Relaxed crystal structures

Mg15Cd (P-6m2), relaxed in r2SCAN:
{"group": "P-6m2", "cell": {"a": 6.344, "c": 10.24}, "sites": [["Mg", "1a", 0, 0, 0], ["Mg", "2h", "1/3", "2/3", 0.2479], ["Mg", "3j", 0.5007, 0.4993, 0], ["Mg", "3k", 0.4987, 0.5013, 0.5], ["Mg", "6n", 0.8338, 0.1662, 0.2525], ["Cd", "1b", 0, 0, 0.5]]}

Sr3Cd11 (Immm), relaxed in r2SCAN:
{"group": "Immm", "cell": {"a": 4.943, "b": 10.042, "c": 14.658}, "sites": [["Sr", "2a", 0, 0, 0], ["Sr", "4i", 0, 0, 0.2964], ["Cd", "2d", 0.5, 0, 0.5], ["Cd", "4h", 0, 0.1848, 0.5], ["Cd", "8l", 0, 0.2857, 0.1349], ["Cd", "8l", 0, 0.3575, 0.337]]}

BaMg9Cd2 (I41/amd), relaxed in r2SCAN:
{"group": "I4_1/amd", "origin": 2, "cell": {"a": 12.325, "c": 7.888}, "sites": [["Ba", "4a", 0, 0.75, 0.125], ["Mg", "4b", 0, 0.25, 0.375], ["Mg", "32i", 0.1243, 0.047, 0.1872], ["Cd", "8d", 0, 0, 0.5]]}

Li3Cd2In3 (Immm), relaxed in r2SCAN:
{"group": "Immm", "cell": {"a": 4.407, "b": 4.381, "c": 16.977}, "sites": [["Li", "2a", 0, 0, 0], ["Li", "4j", 0.5, 0, 0.3755], ["Cd", "4i", 0, 0, 0.2461], ["In", "2c", 0.5, 0.5, 0], ["In", "4j", 0.5, 0, 0.1267]]}

Li3Cd2In3 (R3m), relaxed in r2SCAN:
{"group": "R3m", "cell": {"a": 4.847, "c": 24.229}, "sites": [["Cd", "3a", 0, 0, 0], ["In", "3a", 0, 0, 0.1279], ["Li", "3a", 0, 0, 0.253], ["Cd", "3a", 0, 0, 0.3739], ["In", "3a", 0, 0, 0.5028], ["In", "3a", 0, 0, 0.6246], ["Li", "3a", 0, 0, 0.7484], ["Li", "3a", 0, 0, 0.8779]]}
